Relaxed structures from a DFT study of Ti on Si's site at the Si core of the basal 90° Shockley partial in SiC (P63mc)

They can include metastable forms and reference structures, such as a clean host or a free molecule. Learned potentials proposed many of the starting structures, and made any amorphous part.

The defect in the dipole's cell (C448Si447Ti, charge -2), relaxed in r2SCAN:
896
Lattice="19.5527 -20.1928 -1.5565 17.7566 20.1928 1.5522 0 0 12.3107" pbc="T T T"
Si 8.974 -2.384 -0.185
C 8.89 -5.503 -0.064
C 17.581 -17.966 -0.013
Si 19.37 -17.342 -0.007
C 19.457 -15.448 -0.01
Si 15.939 -14.799 -0.011
Si 21.245 -14.825 -0.012
C 15.973 -12.906 -0.012
C 21.289 -12.92 -0.012
Si 14.207 -12.279 -0.013
Si 19.516 -12.289 -0.012
Si 24.856 -12.309 -0.019
C 14.206 -10.402 -0.013
C 19.523 -10.394 -0.011
C 24.867 -10.397 -0.014
Si 12.431 -9.793 -0.016
Si 17.745 -9.766 -0.011
Si 23.086 -9.754 -0.012
Si 28.434 -9.761 -0.015
C 12.413 -7.917 -0.02
C 17.722 -7.872 -0.01
C 23.077 -7.843 -0.009
C 28.444 -7.835 -0.008
Si 8.884 -7.353 -0.036
Si 14.173 -7.284 -0.013
Si 19.492 -7.239 -0.009
Si 24.86 -7.196 -0.008
Si 30.238 -7.21 -0.013
C 14.131 -5.406 -0.009
C 19.438 -5.349 -0.007
C 24.832 -5.287 -0.002
C 30.268 -5.301 -0.013
Si 10.645 -4.887 -0.02
Si 5.409 -4.81 -0.022
Si 15.876 -4.748 -0.006
Si 21.205 -4.702 -0.009
Si 32.087 -4.694 -0.008
Si 26.627 -4.625 0.034
C 10.653 -3.055 -0.009
C 5.491 -2.925 -0.019
C 15.775 -2.857 0.001
C 21.087 -2.808 -0.011
C 32.176 -2.795 -0.011
Si 13.99 -2.253 0.003
Si 3.79 -2.235 0.011
Si 19.268 -2.195 -0.005
Si 24.661 -2.101 0.014
Si 30.391 -2.113 -0.017
C 13.783 -0.366 0.028
C 19.05 -0.311 -0.002
C 36.011 -0.305 -0.007
C 26.576 -2.708 0.099
C 4.054 -0.345 0.071
Si 5.93 0.247 0.124
Si 11.988 0.23 0.071
Si 27.166 0.533 0.397
Si 9.402 0.207 1.202
C 8.072 -3.026 1.363
Si 25.07 0.545 1.426
C 8.964 2.096 1.413
C 20.234 -17.98 1.533
C 22.122 -15.465 1.53
C 16.808 -15.432 1.527
Si 18.586 -14.812 1.527
Si 23.922 -14.85 1.522
C 13.327 -12.883 1.527
C 18.628 -12.912 1.527
C 23.958 -12.937 1.522
Si 16.86 -12.284 1.526
Si 22.182 -12.295 1.526
C 11.55 -10.41 1.525
C 16.862 -10.398 1.526
C 22.193 -10.392 1.527
C 27.541 -10.409 1.523
Si 9.774 -9.807 1.521
Si 15.086 -9.778 1.526
Si 20.411 -9.761 1.528
Si 25.761 -9.754 1.526
C 9.766 -7.941 1.51
C 15.064 -7.893 1.525
C 20.393 -7.86 1.53
C 25.763 -7.833 1.53
Si 11.531 -7.325 1.525
Si 16.826 -7.257 1.529
Si 22.169 -7.223 1.53
Si 27.553 -7.19 1.537
C 6.257 -5.455 1.515
C 11.51 -5.464 1.529
C 16.774 -5.371 1.532
C 22.121 -5.328 1.532
C 27.563 -5.278 1.55
Si 8.03 -4.875 1.457
Si 13.243 -4.787 1.529
Si 18.529 -4.725 1.532
Si 23.896 -4.67 1.532
Si 29.39 -4.66 1.537
C 2.89 -2.871 1.541
C 13.169 -2.896 1.542
C 18.413 -2.832 1.535
C 23.776 -2.778 1.532
C 29.462 -2.767 1.541
Si 6.372 -2.355 1.526
Si 11.397 -2.31 1.526
Si 16.612 -2.216 1.542
Si 21.94 -2.17 1.532
Si 33.124 -2.174 1.531
C 1.346 -0.317 1.55
C 21.676 -0.29 1.532
C 33.376 -0.285 1.509
Si 19.886 0.33 1.541
Si 35.167 0.335 1.528
Si 29.941 0.387 1.529
C 19.716 2.223 1.542
Si 5.178 2.798 1.542
Si 10.748 2.758 1.517
Si 16.149 2.822 1.546
Si 21.462 2.868 1.54
Si 31.855 2.888 1.541
C 5.25 4.699 1.536
C 10.687 4.66 1.531
C 16.065 4.713 1.543
C 21.391 4.754 1.544
C 31.921 4.778 1.542
Si 7.055 5.309 1.51
Si 12.467 5.315 1.539
Si 17.836 5.355 1.542
Si 23.144 5.408 1.548
Si 28.423 5.455 1.543
C 7.082 7.231 1.527
C 12.445 7.226 1.541
C 17.797 7.251 1.543
C 23.116 7.288 1.545
C 28.425 7.324 1.541
Si 10.655 7.853 1.539
Si 16.013 7.87 1.543
Si 21.341 7.889 1.543
Si 26.651 7.916 1.544
C 10.659 9.77 1.543
C 16.007 9.764 1.544
C 21.328 9.768 1.542
C 26.645 9.779 1.536
Si 14.229 10.401 1.545
Si 19.558 10.397 1.543
Si 24.869 10.384 1.538
C 14.253 12.306 1.548
C 19.572 12.288 1.545
C 24.867 12.252 1.534
Si 16.04 12.93 1.547
Si 21.347 12.9 1.542
C 21.39 14.781 1.543
Si 17.892 15.45 1.55
Si 27.668 -2.095 1.606
C 11.154 -0.421 1.592
C 16.389 -0.33 1.559
Si 3.151 0.306 1.569
Si 14.568 0.285 1.584
C 3.353 2.195 1.551
C 14.378 2.178 1.55
C 30.082 2.285 1.557
C 24.895 2.401 1.553
Si 26.655 2.993 1.593
C 26.659 4.852 1.57
C 16.098 14.822 1.55
C 18.006 17.345 1.556
Si 16.256 17.995 1.553
C 28.172 -0.245 1.742
C 6.744 -0.521 1.76
C 8.276 -0.526 2.473
Si 8.808 -2.355 2.906
Si 8.884 -7.34 3.045
C 8.879 -5.479 3.019
Si 10.619 -4.831 3.049
Si 24.677 -2.113 3.042
C 24.37 -0.235 3.004
C 30.825 -0.249 3.025
Si 7.938 2.722 2.972
C 7.955 4.643 3.027
C 17.579 -17.965 3.066
Si 19.367 -17.342 3.068
C 19.456 -15.447 3.067
Si 15.951 -14.786 3.067
Si 21.243 -14.823 3.067
C 15.98 -12.897 3.067
C 21.287 -12.919 3.065
Si 14.21 -12.28 3.067
Si 19.515 -12.289 3.066
Si 24.858 -12.311 3.059
C 14.208 -10.404 3.066
C 19.522 -10.395 3.067
C 24.868 -10.398 3.065
Si 12.434 -9.797 3.063
Si 17.744 -9.767 3.066
Si 23.086 -9.755 3.066
Si 28.434 -9.761 3.065
C 12.419 -7.926 3.059
C 17.721 -7.873 3.068
C 23.077 -7.844 3.068
C 28.445 -7.836 3.075
Si 14.175 -7.285 3.063
Si 19.49 -7.241 3.068
Si 24.86 -7.197 3.069
Si 30.237 -7.207 3.078
C 14.134 -5.407 3.064
C 19.436 -5.351 3.071
C 24.832 -5.289 3.069
C 30.267 -5.293 3.089
Si 5.409 -4.816 3.065
Si 15.876 -4.746 3.071
Si 21.202 -4.705 3.071
Si 32.091 -4.697 3.077
Si 26.624 -4.62 3.073
C 5.496 -2.94 3.073
C 10.576 -2.936 3.056
C 15.772 -2.853 3.079
C 21.08 -2.813 3.072
C 32.188 -2.805 3.082
C 26.569 -2.69 3.071
Si 3.785 -2.245 3.081
Si 13.981 -2.247 3.086
Si 19.265 -2.197 3.075
Si 30.416 -2.11 3.077
C 13.698 -0.366 3.14
C 3.972 -0.35 3.111
C 19.041 -0.313 3.076
C 36.012 -0.304 3.076
Si 5.762 0.244 3.146
Si 0.508 0.323 3.094
Si 17.244 0.312 3.088
Si 22.538 0.361 3.05
Si 32.57 0.359 3.056
C 6.066 2.133 3.068
C 11.659 2.12 3.087
C 17.064 2.205 3.083
C 22.342 2.251 3.081
C 32.712 2.254 3.076
C 27.523 2.379 3.137
Si 2.485 2.83 3.093
Si 13.449 2.782 3.09
Si 18.82 2.844 3.079
Si 24.06 2.938 3.097
Si 34.487 2.869 3.077
Si 29.276 2.995 3.087
C 13.375 4.681 3.081
C 18.737 4.732 3.081
C 24.022 4.811 3.098
C 29.298 4.851 3.08
Si 9.757 5.278 3.066
Si 15.155 5.335 3.083
Si 20.498 5.376 3.081
Si 25.779 5.45 3.1
Si 31.07 5.432 3.08
C 9.761 7.207 3.076
C 15.122 7.238 3.082
C 20.461 7.265 3.082
C 25.767 7.318 3.087
Si 7.98 7.863 3.07
Si 13.334 7.86 3.082
Si 18.682 7.879 3.081
Si 23.993 7.907 3.083
Si 29.311 7.917 3.08
C 13.333 9.765 3.084
C 18.672 9.766 3.082
C 23.983 9.774 3.078
Si 11.554 10.417 3.083
Si 16.898 10.399 3.083
Si 22.211 10.392 3.08
C 11.572 12.338 3.089
C 16.92 12.296 3.085
C 22.217 12.272 3.08
Si 13.368 12.949 3.087
Si 18.7 12.919 3.084
Si 23.991 12.87 3.073
C 13.417 14.846 3.089
C 18.755 14.807 3.087
Si 20.539 15.429 3.085
Si 15.225 15.466 3.089
C 15.335 17.361 3.092
Si 18.912 17.981 3.095
Si 11.819 0.22 3.187
Si 27.875 0.564 3.435
Si 8.336 0.216 4.295
C 8.058 -3.006 4.496
Si 29.976 0.537 4.484
C 8.793 2.083 4.503
C 20.23 -17.977 4.609
Si 22.036 -17.357 4.612
C 22.121 -15.462 4.604
C 16.808 -15.434 4.606
Si 23.919 -14.851 4.598
Si 18.587 -14.81 4.607
C 13.325 -12.889 4.606
C 18.628 -12.912 4.606
C 23.958 -12.937 4.598
Si 16.86 -12.283 4.607
Si 22.182 -12.295 4.603
C 11.551 -10.41 4.602
C 16.862 -10.397 4.606
C 22.193 -10.393 4.605
C 27.54 -10.41 4.601
Si 9.775 -9.809 4.597
Si 15.086 -9.776 4.604
Si 20.411 -9.761 4.606
Si 25.761 -9.752 4.603
C 9.767 -7.944 4.583
C 15.063 -7.891 4.604
C 20.394 -7.859 4.607
C 25.762 -7.83 4.608
Si 11.53 -7.324 4.589
Si 16.825 -7.257 4.606
Si 22.171 -7.221 4.608
Si 27.547 -7.179 4.612
C 6.258 -5.461 4.597
C 11.508 -5.458 4.582
C 16.773 -5.37 4.61
C 22.126 -5.324 4.609
C 27.538 -5.25 4.622
Si 8.021 -4.867 4.556
Si 13.25 -4.798 4.604
Si 18.529 -4.725 4.611
Si 23.905 -4.666 4.607
Si 29.341 -4.602 4.613
C 2.892 -2.866 4.622
C 13.183 -2.918 4.614
C 18.412 -2.832 4.615
C 23.807 -2.764 4.6
C 29.338 -2.627 4.611
Si 11.416 -2.363 4.626
Si 6.376 -2.296 4.609
Si 16.613 -2.216 4.618
Si 21.951 -2.169 4.605
Si 33.134 -2.173 4.611
C 1.361 -0.317 4.644
C 16.402 -0.331 4.626
C 21.687 -0.29 4.588
C 33.381 -0.285 4.604
Si 14.593 0.287 4.641
Si 19.889 0.329 4.606
Si 35.168 0.338 4.617
Si 25.095 0.394 4.585
C 3.367 2.19 4.636
C 14.393 2.18 4.624
C 19.713 2.222 4.618
C 24.946 2.294 4.624
C 30.141 2.392 4.616
Si 10.678 2.685 4.598
Si 5.198 2.784 4.631
Si 16.157 2.825 4.622
Si 21.456 2.867 4.617
Si 31.892 2.933 4.618
C 10.654 4.62 4.611
C 5.257 4.689 4.616
C 16.07 4.714 4.62
C 21.388 4.754 4.62
C 26.656 4.843 4.638
C 31.941 4.809 4.618
Si 7.063 5.295 4.588
Si 12.45 5.295 4.617
Si 17.838 5.357 4.62
Si 23.137 5.421 4.625
Si 28.424 5.448 4.627
C 7.084 7.223 4.605
C 12.437 7.214 4.619
C 17.799 7.252 4.621
C 23.111 7.296 4.622
C 28.425 7.319 4.62
Si 10.653 7.854 4.615
Si 16.014 7.87 4.62
Si 21.338 7.893 4.621
Si 26.651 7.917 4.622
C 10.659 9.77 4.62
C 16.008 9.764 4.622
C 21.326 9.77 4.619
C 26.644 9.779 4.613
Si 14.23 10.404 4.622
Si 19.557 10.398 4.621
Si 24.87 10.387 4.616
C 14.254 12.308 4.625
C 19.571 12.287 4.623
C 24.868 12.257 4.611
Si 16.041 12.93 4.625
Si 21.346 12.9 4.62
C 16.099 14.822 4.627
C 21.389 14.78 4.622
Si 17.893 15.452 4.627
C 18.008 17.348 4.634
Si 16.258 17.996 4.631
Si 27.37 -2.057 4.662
C 6.592 -0.401 4.688
C 26.848 -0.228 4.742
Si 3.177 0.301 4.668
Si 26.662 2.981 4.659
C 11.024 -0.534 4.836
C 9.482 -0.553 5.513
Si 8.974 -2.385 5.97
C 17.577 -17.966 6.144
Si 19.367 -17.342 6.15
C 19.456 -15.448 6.146
Si 15.94 -14.798 6.145
Si 21.244 -14.825 6.144
C 15.975 -12.904 6.143
C 21.289 -12.92 6.143
Si 14.208 -12.279 6.144
Si 19.516 -12.289 6.144
Si 24.856 -12.309 6.137
C 14.206 -10.402 6.142
C 19.523 -10.395 6.145
C 24.867 -10.397 6.142
Si 12.431 -9.793 6.141
Si 17.745 -9.766 6.145
Si 23.085 -9.755 6.144
Si 28.433 -9.76 6.141
C 12.413 -7.917 6.136
C 17.722 -7.872 6.145
C 23.076 -7.844 6.146
C 28.444 -7.833 6.147
Si 8.884 -7.353 6.12
Si 14.172 -7.284 6.143
Si 19.492 -7.24 6.147
Si 24.858 -7.197 6.147
Si 30.237 -7.207 6.139
C 8.89 -5.503 6.092
C 14.131 -5.406 6.147
C 19.438 -5.349 6.149
C 30.266 -5.295 6.135
Si 10.645 -4.887 6.136
Si 5.409 -4.81 6.134
Si 15.876 -4.748 6.149
Si 21.205 -4.703 6.148
Si 32.085 -4.689 6.145
C 10.653 -3.055 6.146
C 5.491 -2.925 6.137
C 21.087 -2.809 6.147
C 32.172 -2.789 6.139
Si 30.383 -2.099 6.134
C 24.242 -0.255 6.112
C 30.701 -0.215 6.067
Si 22.494 0.354 6.136
Si 32.518 0.371 6.12
C 11.685 2.122 6.142
Si 7.947 2.722 6.092
Si 24.061 2.938 6.15
C 7.957 4.646 6.126
Si 9.758 5.283 6.145
Si 7.98 7.863 6.147
C 24.828 -5.29 6.152
Si 26.618 -4.624 6.178
C 15.775 -2.857 6.157
C 26.553 -2.707 6.222
Si 13.99 -2.253 6.159
Si 3.79 -2.235 6.167
Si 19.268 -2.196 6.152
Si 24.647 -2.114 6.166
C 13.783 -0.366 6.184
C 4.054 -0.345 6.228
C 19.052 -0.311 6.156
C 36.011 -0.305 6.155
Si 11.988 0.23 6.227
Si 0.496 0.325 6.17
Si 17.239 0.311 6.168
C 6.098 2.141 6.184
C 17.063 2.204 6.163
C 22.339 2.25 6.15
C 32.706 2.257 6.153
C 27.503 2.37 6.201
Si 13.461 2.795 6.154
Si 18.821 2.841 6.16
Si 34.482 2.866 6.158
Si 29.266 2.952 6.167
C 13.381 4.688 6.156
C 18.737 4.73 6.16
C 24.023 4.81 6.153
C 29.291 4.826 6.163
Si 15.158 5.338 6.157
Si 20.499 5.374 6.16
Si 31.063 5.421 6.159
Si 25.78 5.453 6.17
C 9.761 7.21 6.153
C 15.124 7.239 6.159
C 20.461 7.264 6.16
C 25.766 7.32 6.16
Si 13.334 7.859 6.157
Si 18.683 7.879 6.16
Si 23.993 7.907 6.16
Si 29.312 7.916 6.159
C 13.335 9.763 6.159
C 18.672 9.766 6.16
C 23.983 9.775 6.156
Si 11.556 10.413 6.16
Si 16.898 10.399 6.161
Si 22.211 10.392 6.158
C 11.577 12.328 6.164
C 16.92 12.297 6.163
C 22.217 12.272 6.158
Si 13.371 12.948 6.166
Si 18.7 12.92 6.162
Si 23.992 12.867 6.152
C 13.422 14.844 6.169
C 18.755 14.808 6.165
Si 20.54 15.432 6.164
Si 15.227 15.466 6.167
C 15.341 17.361 6.17
Si 18.914 17.982 6.177
Si 5.93 0.247 6.279
Si 27.181 0.543 6.443
Si 9.402 0.207 7.357
C 8.072 -3.027 7.518
Si 8.03 -4.876 7.612
C 28.233 -0.336 7.582
Si 29.935 0.4 7.643
Si 25.099 0.546 7.573
C 8.964 2.096 7.569
C 20.231 -17.98 7.689
Si 22.036 -17.364 7.692
C 22.121 -15.465 7.685
C 16.806 -15.433 7.682
Si 18.583 -14.813 7.683
Si 23.921 -14.85 7.678
C 13.329 -12.885 7.682
C 18.628 -12.913 7.683
C 23.958 -12.937 7.677
Si 16.859 -12.285 7.682
Si 22.182 -12.295 7.682
C 11.551 -10.411 7.68
C 16.862 -10.398 7.682
C 22.193 -10.392 7.683
C 27.541 -10.409 7.679
Si 9.775 -9.809 7.677
Si 15.086 -9.779 7.682
Si 20.411 -9.761 7.684
Si 25.761 -9.753 7.681
C 9.766 -7.943 7.665
C 15.064 -7.894 7.681
C 20.393 -7.86 7.685
C 25.763 -7.831 7.686
Si 11.531 -7.326 7.68
Si 16.826 -7.257 7.684
Si 22.17 -7.222 7.686
Si 27.551 -7.185 7.691
C 6.258 -5.455 7.671
C 11.51 -5.464 7.684
C 16.774 -5.371 7.687
C 22.122 -5.327 7.688
C 27.56 -5.268 7.7
Si 13.243 -4.787 7.685
Si 18.529 -4.725 7.688
Si 23.899 -4.669 7.691
Si 29.394 -4.665 7.693
C 2.889 -2.871 7.697
C 13.168 -2.896 7.697
C 18.414 -2.832 7.691
C 23.782 -2.775 7.694
C 29.471 -2.785 7.691
Si 6.372 -2.356 7.682
Si 11.397 -2.31 7.682
Si 16.612 -2.216 7.698
Si 21.945 -2.17 7.691
Si 33.115 -2.172 7.687
Si 27.679 -2.102 7.691
C 11.153 -0.421 7.748
C 1.345 -0.317 7.708
C 16.389 -0.331 7.715
C 21.692 -0.289 7.69
C 33.354 -0.282 7.669
Si 3.15 0.306 7.725
Si 14.568 0.285 7.739
Si 19.894 0.33 7.698
Si 35.154 0.336 7.686
C 3.353 2.195 7.707
C 14.378 2.178 7.706
C 19.72 2.223 7.697
C 30.085 2.292 7.692
C 24.903 2.395 7.697
Si 5.178 2.798 7.698
Si 10.747 2.758 7.672
Si 16.15 2.822 7.701
Si 21.467 2.867 7.695
Si 31.852 2.893 7.692
Si 26.658 3.01 7.741
C 5.25 4.699 7.692
C 10.687 4.66 7.686
C 16.065 4.713 7.698
C 21.393 4.753 7.699
C 31.925 4.782 7.696
C 26.656 4.868 7.708
Si 7.055 5.308 7.666
Si 12.467 5.316 7.695
Si 17.836 5.355 7.698
Si 23.147 5.406 7.703
Si 28.428 5.449 7.706
C 7.081 7.231 7.683
C 12.445 7.226 7.697
C 17.797 7.251 7.698
C 23.117 7.287 7.7
C 28.428 7.321 7.697
Si 10.655 7.854 7.694
Si 16.013 7.87 7.699
Si 21.342 7.889 7.698
Si 26.653 7.912 7.7
C 10.659 9.771 7.698
C 16.007 9.764 7.7
C 21.329 9.767 7.697
C 26.645 9.777 7.692
Si 14.229 10.402 7.7
Si 19.558 10.397 7.699
Si 24.869 10.383 7.694
C 14.253 12.306 7.703
C 19.573 12.287 7.7
C 24.867 12.252 7.69
Si 16.041 12.93 7.703
Si 21.348 12.9 7.697
C 16.098 14.822 7.706
C 21.39 14.781 7.699
Si 17.892 15.45 7.706
C 18.007 17.345 7.712
Si 16.257 17.995 7.71
C 6.744 -0.521 7.915
C 8.277 -0.526 8.628
Si 8.808 -2.355 9.061
Si 7.938 2.722 9.127
C 17.572 -17.966 9.22
Si 19.362 -17.343 9.223
C 19.454 -15.448 9.223
Si 15.946 -14.789 9.222
Si 21.242 -14.824 9.223
C 15.98 -12.899 9.223
C 21.287 -12.919 9.22
Si 14.21 -12.283 9.222
Si 19.515 -12.289 9.222
Si 24.858 -12.311 9.214
C 14.208 -10.406 9.221
C 19.522 -10.394 9.223
C 24.869 -10.397 9.22
Si 12.434 -9.798 9.218
Si 17.744 -9.768 9.222
Si 23.087 -9.753 9.222
Si 28.433 -9.76 9.22
C 12.419 -7.927 9.214
C 17.721 -7.873 9.223
C 23.08 -7.841 9.224
C 28.444 -7.834 9.229
Si 8.884 -7.34 9.2
Si 14.175 -7.285 9.218
Si 19.491 -7.24 9.224
Si 24.864 -7.192 9.225
Si 30.238 -7.21 9.233
C 8.879 -5.479 9.175
C 14.134 -5.407 9.22
C 19.437 -5.35 9.227
C 24.84 -5.28 9.226
C 30.269 -5.303 9.244
Si 5.409 -4.817 9.22
Si 10.619 -4.831 9.204
Si 15.876 -4.746 9.226
Si 21.204 -4.704 9.227
Si 32.088 -4.698 9.232
Si 26.636 -4.604 9.23
C 5.496 -2.94 9.228
C 10.576 -2.937 9.212
C 15.771 -2.853 9.234
C 21.084 -2.812 9.228
C 32.181 -2.804 9.236
C 26.594 -2.658 9.224
Si 3.785 -2.245 9.236
Si 13.981 -2.247 9.241
Si 19.267 -2.197 9.231
Si 24.698 -2.105 9.203
Si 30.401 -2.114 9.234
C 19.044 -0.313 9.23
C 30.764 -0.25 9.179
C 36.002 -0.303 9.233
C 24.406 -0.226 9.168
Si 17.246 0.312 9.242
Si 22.557 0.365 9.21
Si 32.525 0.363 9.214
C 6.066 2.133 9.223
C 11.659 2.12 9.242
C 17.066 2.205 9.238
C 22.348 2.252 9.235
C 32.699 2.255 9.232
Si 13.449 2.782 9.245
Si 18.822 2.844 9.234
Si 29.25 2.943 9.246
Si 34.477 2.868 9.233
C 7.955 4.644 9.182
C 13.375 4.681 9.236
C 18.738 4.732 9.236
C 29.306 4.833 9.235
Si 9.757 5.278 9.221
Si 15.155 5.335 9.238
Si 20.5 5.375 9.236
Si 31.067 5.426 9.236
C 9.761 7.208 9.231
C 15.122 7.238 9.237
C 20.462 7.265 9.237
C 25.769 7.313 9.243
Si 7.979 7.864 9.225
Si 13.333 7.86 9.238
Si 18.683 7.879 9.237
Si 23.996 7.904 9.239
Si 29.313 7.913 9.236
C 13.333 9.765 9.239
C 18.672 9.766 9.237
C 23.984 9.772 9.234
Si 11.554 10.418 9.237
Si 16.898 10.399 9.238
Si 22.212 10.391 9.236
C 11.571 12.339 9.241
C 16.92 12.296 9.241
C 22.218 12.272 9.235
Si 18.7 12.919 9.24
Si 23.991 12.869 9.228
Si 13.367 12.951 9.241
C 13.414 14.848 9.243
C 18.755 14.807 9.243
Si 20.539 15.429 9.24
Si 15.222 15.468 9.244
C 15.329 17.364 9.246
C 3.972 -0.35 9.266
C 13.697 -0.366 9.296
Si 5.762 0.244 9.302
Si 11.819 0.22 9.342
Si 0.502 0.323 9.251
C 27.497 2.441 9.263
Si 24.07 2.933 9.254
C 24.028 4.806 9.251
Si 25.786 5.442 9.257
Si 18.911 17.982 9.251
Ti 27.787 0.409 9.448
Si 8.336 0.216 10.451
C 9.767 -7.945 10.738
Si 11.53 -7.324 10.744
C 11.508 -5.458 10.737
Si 8.021 -4.867 10.711
C 8.058 -3.006 10.651
C 21.69 -0.288 10.74
Si 29.898 0.5 10.699
C 8.793 2.083 10.658
Si 7.062 5.295 10.743
C 20.229 -17.978 10.762
Si 22.036 -17.357 10.766
C 22.121 -15.462 10.759
C 16.806 -15.436 10.761
Si 23.919 -14.851 10.753
Si 18.585 -14.812 10.763
C 13.324 -12.892 10.761
C 18.627 -12.913 10.761
C 23.958 -12.937 10.753
Si 16.859 -12.284 10.761
Si 22.182 -12.295 10.758
C 11.551 -10.412 10.757
C 16.862 -10.397 10.762
C 22.193 -10.392 10.76
C 27.54 -10.41 10.756
Si 9.775 -9.81 10.752
Si 15.086 -9.777 10.759
Si 20.412 -9.76 10.761
Si 25.762 -9.751 10.759
C 15.064 -7.891 10.759
C 20.395 -7.858 10.763
C 25.763 -7.829 10.764
Si 16.825 -7.256 10.762
Si 22.174 -7.218 10.763
Si 27.548 -7.177 10.768
C 6.258 -5.461 10.752
C 16.773 -5.37 10.765
C 22.13 -5.321 10.765
C 27.542 -5.247 10.781
Si 13.249 -4.798 10.759
Si 18.529 -4.725 10.766
Si 23.911 -4.66 10.764
Si 29.35 -4.613 10.773
C 2.892 -2.866 10.777
C 13.183 -2.918 10.769
C 18.412 -2.832 10.769
C 23.818 -2.757 10.757
C 29.355 -2.659 10.777
Si 11.416 -2.364 10.781
Si 6.376 -2.296 10.764
Si 16.613 -2.216 10.773
Si 21.958 -2.166 10.761
Si 33.125 -2.175 10.765
Si 27.406 -2.052 10.847
C 6.592 -0.402 10.843
C 1.36 -0.318 10.797
C 16.402 -0.331 10.779
C 33.353 -0.284 10.76
Si 3.177 0.3 10.822
Si 14.593 0.287 10.796
Si 19.891 0.329 10.759
Si 35.151 0.337 10.772
Si 25.121 0.399 10.776
C 3.366 2.189 10.79
C 14.394 2.18 10.779
C 19.715 2.222 10.772
C 24.938 2.297 10.79
C 30.128 2.372 10.789
Si 10.678 2.685 10.753
Si 5.198 2.784 10.786
Si 16.158 2.825 10.777
Si 21.46 2.867 10.772
Si 31.874 2.924 10.778
Si 26.666 2.958 10.808
C 10.654 4.62 10.766
C 5.257 4.689 10.771
C 16.07 4.714 10.775
C 21.39 4.755 10.775
C 26.658 4.835 10.803
C 31.939 4.803 10.774
Si 12.45 5.295 10.773
Si 17.839 5.357 10.775
Si 23.141 5.418 10.779
Si 28.427 5.434 10.778
C 7.084 7.223 10.76
C 12.437 7.215 10.774
C 17.799 7.252 10.776
C 23.113 7.294 10.777
C 28.427 7.311 10.775
Si 10.653 7.854 10.771
Si 16.014 7.87 10.775
Si 21.34 7.891 10.776
Si 26.654 7.91 10.779
C 10.659 9.771 10.775
C 16.007 9.764 10.777
C 21.327 9.769 10.775
C 26.645 9.774 10.769
Si 14.23 10.404 10.777
Si 19.557 10.397 10.776
Si 24.871 10.384 10.771
C 14.253 12.309 10.779
C 19.572 12.287 10.778
C 24.868 12.256 10.766
Si 16.04 12.931 10.78
Si 21.347 12.899 10.775
C 16.097 14.823 10.782
C 21.389 14.779 10.777
Si 17.891 15.452 10.782
C 18.005 17.349 10.789
Si 16.252 17.996 10.787
C 11.024 -0.534 10.991
C 26.836 -0.271 11.081
C 9.482 -0.553 11.668
Si 7.947 2.722 12.247
C 24.222 -0.248 12.278
C 30.688 -0.234 12.269
Si 0.496 0.324 12.322
Si 17.238 0.311 12.321
Si 22.485 0.357 12.293
Si 32.503 0.363 12.29
C 6.098 2.141 12.339
C 11.685 2.122 12.298
C 17.063 2.204 12.318
C 32.699 2.25 12.312
C 22.335 2.252 12.309
Si 13.461 2.795 12.309
Si 18.821 2.841 12.314
Si 24.058 2.94 12.309
Si 29.26 2.94 12.328
Si 34.477 2.862 12.313
C 7.957 4.646 12.282
C 13.381 4.688 12.311
C 18.737 4.73 12.314
C 24.022 4.811 12.313
C 29.289 4.819 12.324
Si 9.758 5.284 12.3
Si 15.158 5.338 12.312
Si 20.499 5.374 12.314
Si 25.783 5.443 12.33
Si 31.06 5.416 12.312
C 9.761 7.21 12.308
C 15.124 7.239 12.314
C 20.462 7.264 12.315
C 25.768 7.314 12.32
Si 7.98 7.864 12.303
Si 13.335 7.858 12.312
Si 18.683 7.879 12.315
Si 23.994 7.904 12.316
Si 29.311 7.914 12.311
C 13.335 9.762 12.314
C 18.672 9.766 12.315
C 23.983 9.772 12.311
Si 11.556 10.412 12.316
Si 16.898 10.399 12.316
Si 22.212 10.391 12.313
C 11.577 12.325 12.321
C 16.919 12.297 12.318
C 22.218 12.271 12.313
Si 13.37 12.947 12.32
Si 18.7 12.92 12.317
Si 23.992 12.866 12.307
C 13.421 14.843 12.324
C 18.755 14.808 12.32
Si 20.539 15.432 12.319
Si 15.225 15.466 12.323
C 15.336 17.362 12.326
Si 18.913 17.982 12.331
C 27.5 2.356 12.382
